Relaxed structures from a DFT study of an adatom of Bi on free-standing monolayer GaSe

They can include metastable forms and reference structures, such as a clean host or a free molecule. Learned potentials proposed many of the starting structures, and made any amorphous part.

A slab (BiGa72Se72, charge -2, net moment 1 μB), relaxed in r2SCAN+rVV10:
145
Lattice="22.5035 0 0 -11.2517 19.4886 0 0 0 21" pbc="T T F"
Se 3.733 2.263 6.624
Se -5.558 18.34 6.635
Se 7.496 2.16 6.756
Se 11.266 2.165 6.766
Se 15.027 2.165 6.788
Se 18.787 2.173 6.796
Se -1.859 5.405 6.815
Se 1.87 5.425 6.801
Se 5.641 5.442 6.769
Se 9.387 5.421 6.766
Se 13.144 5.419 6.783
Se 16.895 5.416 6.8
Se -3.742 8.67 6.813
Se 0.005 8.672 6.802
Se 3.759 8.679 6.787
Se 7.518 8.684 6.782
Se 11.267 8.676 6.799
Se 15.014 8.673 6.807
Se -5.633 11.933 6.828
Se -1.871 11.913 6.808
Se 1.886 11.917 6.801
Se 5.646 11.926 6.807
Se 9.394 11.936 6.804
Se 13.146 11.93 6.816
Se -3.752 15.148 6.807
Se 0.014 15.156 6.788
Se 3.773 15.161 6.801
Se 7.543 15.172 6.848
Se -1.848 18.402 6.771
Se 1.9 18.405 6.778
Se 5.652 18.397 6.788
Se 0.024 2.121 6.888
Se -7.554 15.208 6.946
Se 9.419 18.4 6.858
Se -9.319 18.455 6.905
Se 11.303 15.218 6.963
Ga 5.575 3.23 7.888
Ga 9.366 3.238 7.911
Ga 13.138 3.243 7.932
Ga 3.758 6.5 7.937
Ga 7.508 6.506 7.93
Ga 11.258 6.496 7.936
Ga 5.638 9.752 7.949
Ga -1.873 16.245 7.941
Ga 1.889 16.245 7.945
Ga -3.793 19.452 7.893
Ga 0.013 19.483 7.931
Ga 3.781 19.479 7.942
Ga 18.784 0.001 7.971
Ga 3.958 0.131 7.995
Ga -1.841 3.231 7.993
Ga 1.928 3.232 7.957
Ga 16.912 3.238 7.952
Ga -3.73 6.493 7.964
Ga 0.013 6.501 7.967
Ga 15.018 6.499 7.952
Ga 1.885 9.749 7.956
Ga -5.618 9.763 7.97
Ga -1.864 9.752 7.967
Ga 9.387 9.768 7.951
Ga 13.139 9.767 7.966
Ga -7.505 13.019 8.02
Ga -3.744 13.005 7.978
Ga 0.008 13 7.957
Ga 3.764 13.001 7.96
Ga 7.523 13.006 7.983
Ga 11.272 13.006 8
Ga 5.65 16.247 7.973
Ga -5.611 16.296 7.974
Ga 9.39 16.277 8.072
Ga -11.197 19.445 8.142
Ga -9.361 16.395 8.185
Ga 5.556 3.184 10.325
Ga 9.358 3.23 10.34
Ga -3.853 19.452 10.33
Ga -1.835 3.217 10.422
Ga 1.925 3.22 10.401
Ga 13.133 3.239 10.363
Ga 16.913 3.232 10.383
Ga -3.727 6.49 10.396
Ga 0.015 6.495 10.397
Ga 3.763 6.491 10.369
Ga 7.496 6.487 10.359
Ga 11.252 6.486 10.366
Ga 15.017 6.492 10.382
Ga 1.886 9.746 10.388
Ga 5.634 9.743 10.381
Ga 9.375 9.746 10.382
Ga -5.615 9.755 10.402
Ga -1.863 9.752 10.398
Ga 13.137 9.756 10.398
Ga -7.502 13.01 10.446
Ga -3.747 13.01 10.408
Ga 0.006 13.002 10.389
Ga 3.761 12.999 10.391
Ga 7.516 12.999 10.415
Ga 11.258 12.979 10.422
Ga 1.882 16.247 10.377
Ga 5.642 16.249 10.406
Ga -5.634 16.303 10.415
Ga -1.878 16.254 10.373
Ga -7.841 19.369 10.412
Ga -0.004 19.481 10.36
Ga 3.782 19.479 10.372
Ga 7.597 19.473 10.398
Ga 9.382 16.278 10.509
Ga -11.031 19.381 10.609
Ga -9.384 16.354 10.654
Se 7.481 2.151 11.463
Se 11.247 2.167 11.508
Se 15.01 2.165 11.522
Se 1.894 5.425 11.533
Se 5.637 5.393 11.492
Se 9.377 5.398 11.509
Se 13.132 5.406 11.524
Se 16.888 5.409 11.539
Se 7.505 8.649 11.531
Se 11.255 8.648 11.529
Se 3.762 8.661 11.535
Se 15.012 8.653 11.546
Se 1.883 11.914 11.543
Se 5.627 11.902 11.547
Se -3.737 15.174 11.545
Se 0.006 15.17 11.534
Se 3.747 15.164 11.545
Se -5.674 18.439 11.544
Se -1.89 18.425 11.495
Se 1.885 18.414 11.524
Se 5.647 18.42 11.537
Se 0.039 2.18 11.583
Se 3.761 2.154 11.564
Se 18.765 2.164 11.561
Se -1.86 5.418 11.558
Se -3.739 8.662 11.551
Se 0.012 8.671 11.552
Se -5.608 11.905 11.574
Se -1.861 11.917 11.554
Se 9.372 11.88 11.569
Se 13.134 11.889 11.592
Se -7.454 15.147 11.619
Se 7.476 15.143 11.593
Se 11.207 15.08 11.642
Se 9.357 18.409 11.692
Se -9.585 18.179 12.291
Bi 11.584 17.068 14.376

A slab (BiGa72Se72, charge -2, net moment 1 μB), relaxed in HSE06:
145
Lattice="22.6561 0 0 -11.328 19.6207 0 0 0 21" pbc="T T F"
Se 0.045 2.151 7.215
Se -1.911 5.473 7.233
Se 3.82 2.176 7.26
Se 7.61 2.179 7.286
Se 1.886 5.442 7.257
Se 9.46 5.446 7.307
Se 13.225 5.411 7.349
Se 5.679 5.453 7.261
Se -3.791 8.71 7.299
Se -0.008 8.715 7.27
Se 3.775 8.725 7.268
Se 7.554 8.728 7.278
Se 11.327 8.717 7.299
Se 15.102 8.727 7.282
Se -5.661 11.986 7.297
Se -1.882 11.996 7.287
Se 1.884 11.991 7.285
Se 5.665 12.01 7.304
Se 9.425 12.016 7.3
Se 13.205 12.014 7.278
Se -7.543 15.265 7.287
Se -3.751 15.264 7.296
Se 0.035 15.28 7.342
Se 11.313 15.297 7.298
Se -9.42 18.529 7.281
Se -5.623 18.527 7.271
Se -1.834 18.536 7.323
Se 11.411 2.182 7.379
Se 3.793 15.291 7.4
Se 7.522 15.307 7.37
Se 18.88 2.224 7.535
Se 1.965 18.568 7.464
Se 9.393 18.608 7.473
Se 16.984 5.346 7.599
Se 5.722 18.589 7.587
Se 15.255 2.202 7.73
Ga 7.585 -0.001 8.439
Ga 1.886 3.242 8.399
Ga 5.697 3.267 8.413
Ga -0.035 6.51 8.412
Ga 3.766 6.53 8.406
Ga 7.555 6.542 8.429
Ga -1.892 9.801 8.432
Ga 1.872 9.798 8.424
Ga 5.657 9.817 8.43
Ga 9.435 9.827 8.436
Ga 13.215 9.83 8.43
Ga -7.552 13.085 8.434
Ga -3.768 13.079 8.441
Ga 11.318 13.117 8.439
Ga -9.437 16.366 8.444
Ga -5.648 16.354 8.433
Ga -7.526 19.618 8.415
Ga 0.042 0.038 8.482
Ga 11.357 0.008 8.539
Ga -1.752 3.327 8.537
Ga 9.487 3.266 8.47
Ga -3.731 6.541 8.507
Ga 11.346 6.534 8.47
Ga 15.064 6.573 8.501
Ga 16.991 9.799 8.456
Ga 0.007 13.08 8.454
Ga 3.764 13.072 8.47
Ga 7.542 13.117 8.478
Ga -1.868 16.354 8.471
Ga 9.434 16.39 8.503
Ga 13.255 3.281 8.626
Ga 1.906 16.365 8.561
Ga 5.667 16.377 8.629
Ga 3.826 19.596 8.775
Ga 18.909 0.104 8.869
Ga 17.186 3.235 8.989
Ga 0.127 0.01 10.942
Ga 1.899 3.245 10.86
Ga 5.69 3.268 10.866
Ga 9.455 3.27 10.927
Ga -0.106 6.421 10.87
Ga 3.751 6.525 10.859
Ga 7.539 6.545 10.883
Ga 11.322 6.548 10.928
Ga 14.986 6.679 10.927
Ga 1.839 9.745 10.878
Ga -1.895 9.794 10.889
Ga 5.649 9.808 10.886
Ga 9.425 9.831 10.89
Ga 16.987 9.803 10.917
Ga 13.189 9.875 10.885
Ga 3.718 13.008 10.918
Ga -7.552 13.084 10.889
Ga -3.774 13.072 10.896
Ga -0.011 13.055 10.911
Ga 7.538 13.116 10.935
Ga 11.315 13.124 10.895
Ga -5.653 16.349 10.889
Ga -1.891 16.341 10.928
Ga -9.425 16.356 10.903
Ga 9.447 16.398 10.945
Ga -7.501 19.618 10.871
Ga -3.765 19.617 10.894
Ga 20.698 2.931 10.974
Ga -3.757 6.535 10.957
Ga 1.875 16.332 11.018
Ga -0.029 19.614 10.991
Ga 13.217 3.278 11.072
Ga 5.599 16.337 11.085
Ga 3.783 19.536 11.228
Ga 19.335 0.764 11.258
Ga 17.098 3.371 11.556
Se 3.829 2.181 12.007
Se 7.555 2.18 12.045
Se -1.932 5.291 12.043
Se 1.876 5.435 11.995
Se 5.652 5.45 12.017
Se -0.036 8.641 12.013
Se 3.762 8.699 12.02
Se 7.541 8.723 12.034
Se 11.311 8.754 12.039
Se -5.666 11.998 12.042
Se -1.899 11.973 12.048
Se 9.439 11.999 12.047
Se 13.195 12.036 12.043
Se -7.532 15.253 12.04
Se -5.635 18.525 12.04
Se 0.148 2.162 12.117
Se 11.276 2.183 12.149
Se 9.413 5.466 12.056
Se 13.175 5.514 12.149
Se 16.865 5.785 12.113
Se -3.762 8.751 12.073
Se 15.039 8.845 12.087
Se 1.837 11.899 12.058
Se 5.651 11.967 12.055
Se 3.7 15.105 12.127
Se -3.786 15.245 12.053
Se -0.043 15.212 12.095
Se 7.579 15.255 12.125
Se 11.35 15.268 12.068
Se -9.317 18.51 12.067
Se -1.937 18.514 12.091
Se 9.625 18.531 12.084
Se 1.748 18.488 12.201
Se 15.015 2.167 12.296
Se 5.274 18.2 12.536
Se 18.343 3.36 13.608
Bi 18.406 0.725 13.785

A slab (BiGa72Se72, charge +2, net moment 1 μB), relaxed in HSE06:
145
Lattice="22.6561 0 0 -11.328 19.6207 0 0 0 21" pbc="T T F"
Se 0.005 2.192 6.857
Se 3.779 2.182 6.873
Se 7.553 2.182 6.87
Se 11.327 2.183 6.87
Se 15.1 2.182 6.873
Se 18.875 2.192 6.857
Se -1.888 5.441 6.865
Se 1.896 5.446 6.864
Se 16.984 5.446 6.864
Se 5.666 5.45 6.87
Se 9.44 5.45 6.87
Se 13.214 5.45 6.87
Se -3.789 8.704 6.896
Se 0.012 8.704 6.896
Se 3.787 8.714 6.863
Se 7.553 8.719 6.87
Se 11.327 8.719 6.87
Se 15.093 8.714 6.862
Se -5.685 11.988 6.895
Se 1.908 11.988 6.896
Se 5.672 11.985 6.864
Se 9.44 11.987 6.873
Se 13.208 11.986 6.864
Se -7.56 15.265 6.865
Se -3.784 15.28 6.895
Se 0.008 15.28 6.896
Se 3.784 15.265 6.865
Se 7.545 15.251 6.857
Se 11.335 15.251 6.857
Se -9.428 18.529 6.857
Se -5.663 18.54 6.864
Se -1.888 18.544 6.862
Se 1.887 18.54 6.864
Se 5.651 18.529 6.857
Se 9.44 18.531 6.895
Se -1.888 11.991 6.987
Ga 0.023 0.013 7.978
Ga 3.783 0.008 8.021
Ga 7.552 0.011 8.025
Ga 11.328 0.011 8.025
Ga 15.096 0.008 8.021
Ga 18.857 0.014 7.977
Ga 1.898 3.273 8.022
Ga 5.671 3.275 8.025
Ga 9.44 3.274 8.025
Ga 13.209 3.275 8.025
Ga 16.982 3.273 8.021
Ga 20.768 3.263 8.013
Ga 0.008 6.504 8.026
Ga 3.785 6.535 8.025
Ga 7.555 6.539 8.025
Ga 11.324 6.538 8.025
Ga 15.095 6.535 8.025
Ga 18.872 6.504 8.026
Ga -1.888 9.759 8.014
Ga 1.918 9.793 8.025
Ga 5.673 9.805 8.025
Ga 9.44 9.802 8.025
Ga 13.207 9.805 8.025
Ga 16.962 9.794 8.025
Ga -3.821 13.107 8.014
Ga 0.044 13.107 8.014
Ga 3.812 13.092 8.026
Ga 7.555 13.071 8.021
Ga 11.325 13.071 8.021
Ga 15.068 13.092 8.026
Ga 9.44 16.324 7.978
Ga -5.692 16.376 8.026
Ga -1.888 16.385 8.025
Ga 1.915 16.376 8.026
Ga 5.67 16.354 8.013
Ga 13.21 16.354 8.013
Ga 0.143 0.082 10.431
Ga 18.736 0.083 10.431
Ga 9.441 16.187 10.431
Ga 3.805 0.015 10.482
Ga 7.556 0.012 10.483
Ga 11.324 0.012 10.483
Ga 15.075 0.015 10.483
Ga -1.888 3.269 10.471
Ga 1.914 3.288 10.483
Ga 5.676 3.277 10.484
Ga 9.44 3.275 10.483
Ga 13.204 3.277 10.484
Ga 16.965 3.288 10.483
Ga 0.009 6.505 10.481
Ga 3.788 6.538 10.483
Ga 7.556 6.538 10.483
Ga 11.324 6.538 10.483
Ga 15.092 6.538 10.483
Ga 18.871 6.505 10.481
Ga -1.888 9.76 10.494
Ga 1.918 9.793 10.483
Ga 5.672 9.802 10.483
Ga 9.44 9.797 10.484
Ga 13.207 9.802 10.483
Ga 16.962 9.794 10.483
Ga 7.55 13.049 10.483
Ga 11.33 13.048 10.482
Ga -3.821 13.107 10.494
Ga 0.044 13.106 10.494
Ga 3.811 13.091 10.481
Ga 15.069 13.091 10.481
Ga -9.44 16.351 10.471
Ga -5.69 16.376 10.481
Ga -1.888 16.385 10.483
Ga 1.914 16.376 10.481
Ga 5.665 16.351 10.471
Se 9.439 18.532 11.421
Se -1.888 11.991 11.523
Se 0.008 2.192 11.645
Se 3.783 2.184 11.641
Se 7.554 2.183 11.642
Se 11.325 2.183 11.642
Se 15.096 2.185 11.641
Se 18.872 2.193 11.646
Se -1.888 5.436 11.642
Se 5.667 5.451 11.642
Se 9.44 5.451 11.641
Se 13.213 5.452 11.642
Se 16.982 5.452 11.65
Se -3.788 8.704 11.614
Se 0.011 8.704 11.614
Se 3.786 8.715 11.649
Se 7.553 8.717 11.642
Se 11.327 8.717 11.641
Se 15.094 8.715 11.649
Se -5.684 11.989 11.615
Se 1.908 11.989 11.614
Se 9.44 11.982 11.641
Se 13.212 11.982 11.65
Se 7.545 15.248 11.645
Se 11.336 15.247 11.645
Se -7.564 15.268 11.642
Se -3.785 15.279 11.615
Se 0.008 15.279 11.615
Se 3.788 15.268 11.642
Se -9.424 18.531 11.645
Se -5.658 18.539 11.65
Se -1.888 18.543 11.649
Se 1.882 18.539 11.65
Se 5.648 18.532 11.645
Se 1.898 5.452 11.65
Se 5.668 11.982 11.65
Bi 9.445 18.525 14.143

A slab (BiGa72Se72, charge +1, net moment 2 μB), relaxed in HSE06:
145
Lattice="22.6561 0 0 -11.328 19.6207 0 0 0 21" pbc="T T F"
Se 0.006 2.214 6.89
Se 3.781 2.198 6.912
Se 7.554 2.196 6.908
Se 11.326 2.196 6.908
Se 15.099 2.198 6.911
Se 18.875 2.213 6.889
Se -1.888 5.47 6.91
Se 1.891 5.47 6.909
Se 5.666 5.466 6.909
Se 9.44 5.465 6.908
Se 13.214 5.466 6.908
Se 16.989 5.47 6.909
Se -3.776 8.737 6.91
Se 0 8.737 6.91
Se 3.776 8.735 6.91
Se 7.552 8.733 6.908
Se 11.328 8.733 6.908
Se 15.104 8.735 6.909
Se -5.663 12.005 6.91
Se -1.888 12.005 6.91
Se 1.887 12.004 6.91
Se 5.661 12 6.909
Se 9.44 12 6.911
Se 13.219 12 6.908
Se -7.548 15.273 6.91
Se -3.775 15.275 6.91
Se -0.001 15.275 6.91
Se 3.772 15.273 6.91
Se 7.539 15.262 6.89
Se 11.341 15.262 6.89
Se -9.421 18.541 6.889
Se -5.658 18.546 6.909
Se -1.888 18.545 6.909
Se 1.882 18.546 6.909
Se 5.646 18.541 6.889
Se 9.44 18.546 6.933
Ga 0.031 0.033 8.001
Ga 18.849 0.032 8.002
Ga -1.888 3.293 8.046
Ga 9.44 16.33 8.002
Ga -9.434 16.362 8.046
Ga 5.658 16.362 8.046
Ga 3.792 0.019 8.057
Ga 7.558 0.019 8.063
Ga 11.322 0.019 8.063
Ga 15.088 0.019 8.057
Ga 1.899 3.297 8.058
Ga 5.674 3.291 8.064
Ga 9.44 3.288 8.063
Ga 13.206 3.291 8.063
Ga 16.981 3.297 8.057
Ga -3.78 6.561 8.062
Ga 0.004 6.561 8.063
Ga 3.783 6.559 8.064
Ga 7.554 6.554 8.064
Ga 11.325 6.554 8.063
Ga 15.097 6.559 8.063
Ga -5.665 9.825 8.064
Ga -1.888 9.827 8.064
Ga 1.889 9.825 8.065
Ga 5.664 9.818 8.063
Ga 9.44 9.814 8.063
Ga 13.216 9.818 8.063
Ga -7.549 13.089 8.062
Ga -3.775 13.095 8.064
Ga -0.001 13.095 8.064
Ga 3.773 13.089 8.062
Ga 7.548 13.08 8.057
Ga 11.332 13.08 8.057
Ga -5.657 16.366 8.062
Ga -1.888 16.366 8.064
Ga 1.881 16.366 8.062
Ga 3.812 0.026 10.517
Ga 7.562 0.02 10.52
Ga 11.318 0.02 10.52
Ga 15.067 0.026 10.517
Ga 0.158 0.106 10.452
Ga 18.721 0.106 10.452
Ga -1.888 3.298 10.503
Ga 1.915 3.311 10.518
Ga 5.678 3.293 10.52
Ga 9.44 3.289 10.52
Ga 13.202 3.293 10.52
Ga 16.964 3.311 10.517
Ga -3.78 6.562 10.519
Ga 0.004 6.562 10.519
Ga 3.785 6.561 10.521
Ga 7.555 6.553 10.521
Ga 11.325 6.553 10.52
Ga 15.095 6.561 10.52
Ga -5.665 9.825 10.521
Ga -1.888 9.827 10.521
Ga 1.889 9.825 10.522
Ga 5.664 9.814 10.52
Ga 9.44 9.809 10.52
Ga 13.216 9.814 10.52
Ga -7.548 13.088 10.518
Ga -3.774 13.095 10.521
Ga -0.002 13.095 10.521
Ga 3.772 13.088 10.518
Ga 7.543 13.058 10.517
Ga 11.337 13.058 10.517
Ga 9.44 16.182 10.452
Ga -9.429 16.359 10.503
Ga -5.656 16.366 10.518
Ga -1.888 16.366 10.521
Ga 1.88 16.366 10.518
Ga 5.653 16.359 10.503
Se 9.44 18.545 11.409
Se 0.006 2.209 11.676
Se 3.783 2.199 11.675
Se 7.555 2.196 11.678
Se 11.325 2.196 11.678
Se 15.096 2.199 11.674
Se 18.872 2.209 11.675
Se -1.888 5.46 11.669
Se 1.892 5.473 11.679
Se 5.667 5.467 11.679
Se 9.44 5.465 11.678
Se 13.213 5.467 11.678
Se 16.987 5.473 11.678
Se -3.776 8.735 11.677
Se -0.001 8.735 11.677
Se 3.776 8.735 11.679
Se 7.552 8.732 11.678
Se 11.328 8.732 11.678
Se 15.104 8.735 11.678
Se -5.664 12.006 11.677
Se -1.888 12.005 11.677
Se 1.888 12.006 11.677
Se 5.659 11.998 11.678
Se 9.44 11.997 11.674
Se 13.221 11.998 11.678
Se -7.556 15.278 11.668
Se -3.776 15.275 11.677
Se 0 15.275 11.677
Se 3.78 15.278 11.668
Se 7.544 15.262 11.675
Se 11.336 15.262 11.675
Se -9.424 18.545 11.675
Se -5.655 18.545 11.678
Se -1.888 18.546 11.678
Se 1.879 18.546 11.678
Se 5.648 18.545 11.675
Bi 9.451 18.55 14.111

A slab (BiGa72Se72, charge +1), relaxed in HSE06:
145
Lattice="22.6561 0 0 -11.328 19.6207 0 0 0 21" pbc="T T F"
Se 11.304 2.179 7.141
Se 15.076 2.196 7.12
Se 13.206 5.472 7.142
Se 11.342 15.248 7.148
Se -9.422 18.525 7.148
Se 9.479 18.508 7.097
Se -0.004 2.189 7.182
Se 3.77 2.183 7.166
Se 7.539 2.18 7.156
Se 18.87 2.205 7.164
Se -1.885 5.444 7.211
Se 1.885 5.454 7.186
Se 5.656 5.455 7.169
Se 9.428 5.457 7.153
Se 16.99 5.465 7.161
Se -3.769 8.716 7.184
Se 0.003 8.716 7.193
Se 3.773 8.722 7.185
Se 7.544 8.725 7.169
Se 11.322 8.731 7.156
Se 15.106 8.727 7.164
Se -5.654 11.986 7.171
Se -1.879 11.986 7.185
Se 1.893 11.99 7.193
Se 5.66 11.991 7.186
Se 9.435 11.994 7.166
Se 13.222 11.989 7.16
Se -7.539 15.253 7.159
Se -3.767 15.255 7.171
Se 0.007 15.257 7.184
Se 3.783 15.261 7.21
Se 7.542 15.26 7.182
Se -5.66 18.527 7.16
Se -1.893 18.526 7.164
Se 1.874 18.526 7.161
Se 5.638 18.527 7.164
Ga 7.585 19.602 8.188
Ga 3.787 0 8.312
Ga 7.549 0.003 8.315
Ga 11.311 0.008 8.311
Ga 15.069 0.031 8.282
Ga 1.899 3.275 8.332
Ga 5.661 3.274 8.318
Ga 9.423 3.278 8.304
Ga 13.179 3.292 8.281
Ga 16.948 3.285 8.282
Ga 20.762 3.26 8.327
Ga 3.779 6.543 8.336
Ga 7.546 6.544 8.319
Ga 18.873 6.544 8.336
Ga 11.313 6.551 8.304
Ga 15.089 6.551 8.311
Ga -5.664 9.81 8.327
Ga -1.884 9.81 8.343
Ga 1.891 9.809 8.345
Ga 5.663 9.807 8.336
Ga 9.435 9.811 8.318
Ga 13.212 9.812 8.315
Ga -7.545 13.075 8.317
Ga -3.771 13.078 8.331
Ga 0.002 13.078 8.343
Ga 7.553 13.068 8.332
Ga 11.334 13.071 8.312
Ga -9.426 16.343 8.303
Ga -5.656 16.348 8.317
Ga 9.459 16.338 8.288
Ga -1.888 16.35 8.327
Ga 1.881 16.355 8.335
Ga 5.67 16.362 8.327
Ga -11.307 19.61 8.288
Ga 0.012 6.545 8.351
Ga 3.778 13.068 8.351
Ga 7.673 19.551 10.624
Ga 14.996 0.088 10.736
Ga 13.168 3.298 10.737
Ga 16.863 3.32 10.736
Ga 9.481 16.329 10.744
Ga -11.289 19.596 10.744
Ga 7.549 0.004 10.771
Ga 11.301 0.014 10.769
Ga -1.761 3.303 10.8
Ga 1.922 3.275 10.789
Ga 5.669 3.274 10.775
Ga 9.422 3.28 10.761
Ga 0.021 6.55 10.808
Ga 3.784 6.542 10.793
Ga 7.548 6.543 10.776
Ga 18.872 6.539 10.79
Ga 11.31 6.552 10.761
Ga 15.079 6.557 10.769
Ga -5.665 9.809 10.784
Ga -1.886 9.809 10.799
Ga 1.893 9.808 10.803
Ga 5.667 9.803 10.793
Ga 9.439 9.805 10.775
Ga 13.211 9.812 10.771
Ga 7.565 13.049 10.789
Ga -7.545 13.074 10.774
Ga -3.773 13.079 10.787
Ga 0.002 13.08 10.799
Ga 3.778 13.058 10.808
Ga 11.338 13.067 10.769
Ga 5.699 16.224 10.8
Ga -9.419 16.339 10.76
Ga -5.655 16.348 10.774
Ga -1.887 16.353 10.784
Ga 1.885 16.359 10.79
Ga -7.536 19.619 10.769
Se 18.815 2.135 11.809
Se 5.671 18.609 11.808
Se 3.79 2.172 11.938
Se 7.551 2.182 11.928
Se 11.311 2.194 11.914
Se 15.045 2.215 11.941
Se 5.669 5.448 11.939
Se 9.436 5.453 11.924
Se 13.196 5.458 11.914
Se 16.97 5.451 11.935
Se -3.779 8.711 11.946
Se 7.557 8.718 11.939
Se 11.326 8.721 11.928
Se 15.097 8.722 11.933
Se -5.662 11.986 11.938
Se 9.454 11.983 11.938
Se 13.221 11.988 11.929
Se -7.543 15.256 11.926
Se -3.771 15.261 11.938
Se 0.007 15.268 11.946
Se 11.345 15.254 11.918
Se -9.425 18.52 11.918
Se -5.659 18.528 11.929
Se -1.893 18.536 11.933
Se 9.468 18.514 11.905
Se 1.877 18.55 11.934
Se 0.038 2.144 11.95
Se -1.889 5.446 11.962
Se 1.898 5.444 11.956
Se 0.001 8.721 11.962
Se 3.78 8.718 11.954
Se -1.887 11.99 11.95
Se 1.888 11.989 11.962
Se 5.674 11.985 11.956
Se 7.602 15.246 11.95
Se 3.78 15.263 11.962
Bi 17.914 0.557 13.903

A slab (BiGa72Se72, net moment 1 μB), relaxed in HSE06:
145
Lattice="22.6561 0 0 -11.328 19.6207 0 0 0 21" pbc="T T F"
Se -0.005 8.735 7.24
Se 3.773 8.697 7.25
Se 7.556 8.693 7.244
Se 15.116 8.735 7.24
Se 1.883 11.997 7.233
Se 5.665 11.971 7.237
Se 9.447 11.972 7.239
Se 13.227 11.997 7.234
Se 7.556 15.242 7.246
Se 3.746 2.184 7.344
Se 7.556 2.182 7.313
Se 11.366 2.184 7.345
Se 1.887 5.422 7.299
Se 5.664 5.43 7.284
Se 9.449 5.43 7.285
Se 13.225 5.422 7.3
Se -3.773 8.729 7.286
Se 11.338 8.697 7.25
Se -5.659 12.013 7.265
Se -1.887 12.012 7.265
Se -7.558 15.29 7.291
Se -3.773 15.29 7.28
Se 0.012 15.289 7.29
Se 3.771 15.264 7.258
Se 11.339 15.265 7.259
Se -9.47 18.556 7.344
Se -5.673 18.553 7.31
Se -1.872 18.553 7.311
Se 1.924 18.555 7.342
Se -0.061 2.196 7.449
Se 15.172 2.196 7.449
Se -1.893 5.432 7.412
Se 17.005 5.431 7.411
Se 18.884 2.151 7.544
Se 5.723 18.555 7.499
Se 9.387 18.554 7.501
Ga 3.777 6.529 8.43
Ga 7.556 6.526 8.423
Ga 11.334 6.529 8.431
Ga 0.038 6.582 8.435
Ga 15.075 6.581 8.435
Ga -5.667 9.831 8.419
Ga -1.878 9.83 8.419
Ga 1.893 9.817 8.387
Ga 5.667 9.79 8.392
Ga 9.444 9.791 8.392
Ga 13.219 9.817 8.388
Ga -7.557 13.093 8.412
Ga -3.773 13.104 8.42
Ga 0.012 13.093 8.411
Ga 3.778 13.068 8.389
Ga 7.555 13.057 8.394
Ga 11.333 13.069 8.39
Ga 5.672 16.281 8.447
Ga -5.663 16.367 8.445
Ga -1.883 16.367 8.445
Ga 3.767 0.003 8.487
Ga 7.556 0.006 8.463
Ga 11.345 0.003 8.487
Ga 1.871 3.276 8.521
Ga 5.66 3.267 8.465
Ga 9.452 3.266 8.465
Ga 13.241 3.276 8.523
Ga -3.773 6.587 8.506
Ga 9.438 16.28 8.452
Ga 1.909 16.355 8.456
Ga 13.201 16.356 8.458
Ga 0 0 8.564
Ga 15.11 0 8.564
Ga 17.025 3.295 8.657
Ga 20.743 3.296 8.657
Ga 18.883 0.01 8.787
Ga 1.907 9.838 10.843
Ga 5.67 9.784 10.846
Ga 9.441 9.784 10.847
Ga 13.205 9.837 10.844
Ga 3.765 13.033 10.845
Ga 11.347 13.033 10.846
Ga 7.556 0.003 10.919
Ga 5.662 3.269 10.922
Ga 9.45 3.269 10.922
Ga 3.787 6.535 10.887
Ga 7.556 6.529 10.88
Ga 11.325 6.535 10.888
Ga 0.09 6.67 10.874
Ga 15.024 6.668 10.875
Ga -5.676 9.861 10.878
Ga -1.869 9.86 10.878
Ga 7.555 13.026 10.853
Ga -7.558 13.094 10.868
Ga -3.773 13.111 10.875
Ga 0.013 13.094 10.868
Ga 5.629 16.165 10.884
Ga 9.48 16.166 10.889
Ga 1.902 16.336 10.917
Ga 13.207 16.337 10.919
Ga -5.66 16.363 10.901
Ga -1.885 16.363 10.901
Ga -7.551 19.618 10.943
Ga 0.006 19.617 10.943
Ga 1.867 3.281 10.981
Ga 13.245 3.279 10.983
Ga -3.773 6.659 10.953
Ga 3.771 19.589 11.009
Ga 11.338 19.592 11.009
Ga -1.861 3.437 11.126
Ga 16.974 3.435 11.125
Ga 7.551 19.489 11.281
Se 3.778 8.726 12.009
Se 7.556 8.711 12.014
Se 11.333 8.726 12.01
Se 0.041 8.818 12.043
Se 15.071 8.816 12.043
Se -5.666 12.033 12.026
Se -1.88 12.032 12.026
Se 1.89 11.985 12.018
Se 5.66 11.951 11.998
Se 9.451 11.952 11.998
Se 13.221 11.984 12.019
Se -7.544 15.259 12.044
Se -3.773 15.274 12.05
Se -0.002 15.258 12.043
Se 3.777 2.183 12.095
Se 7.556 2.183 12.072
Se 11.334 2.182 12.096
Se 1.901 5.491 12.077
Se 5.672 5.458 12.052
Se 9.44 5.457 12.052
Se 13.212 5.491 12.077
Se -1.775 5.706 12.081
Se 16.887 5.704 12.083
Se -3.773 8.836 12.065
Se 3.738 15.149 12.061
Se 11.372 15.149 12.064
Se 7.554 15.16 12.058
Se 5.537 18.26 12.095
Se 9.572 18.264 12.097
Se -9.409 18.505 12.116
Se -5.653 18.531 12.076
Se -1.892 18.531 12.075
Se 1.863 18.503 12.116
Se -0.017 2.175 12.182
Se 15.132 2.173 12.183
Se 18.884 3.3 12.698
Bi 18.894 0.897 13.767
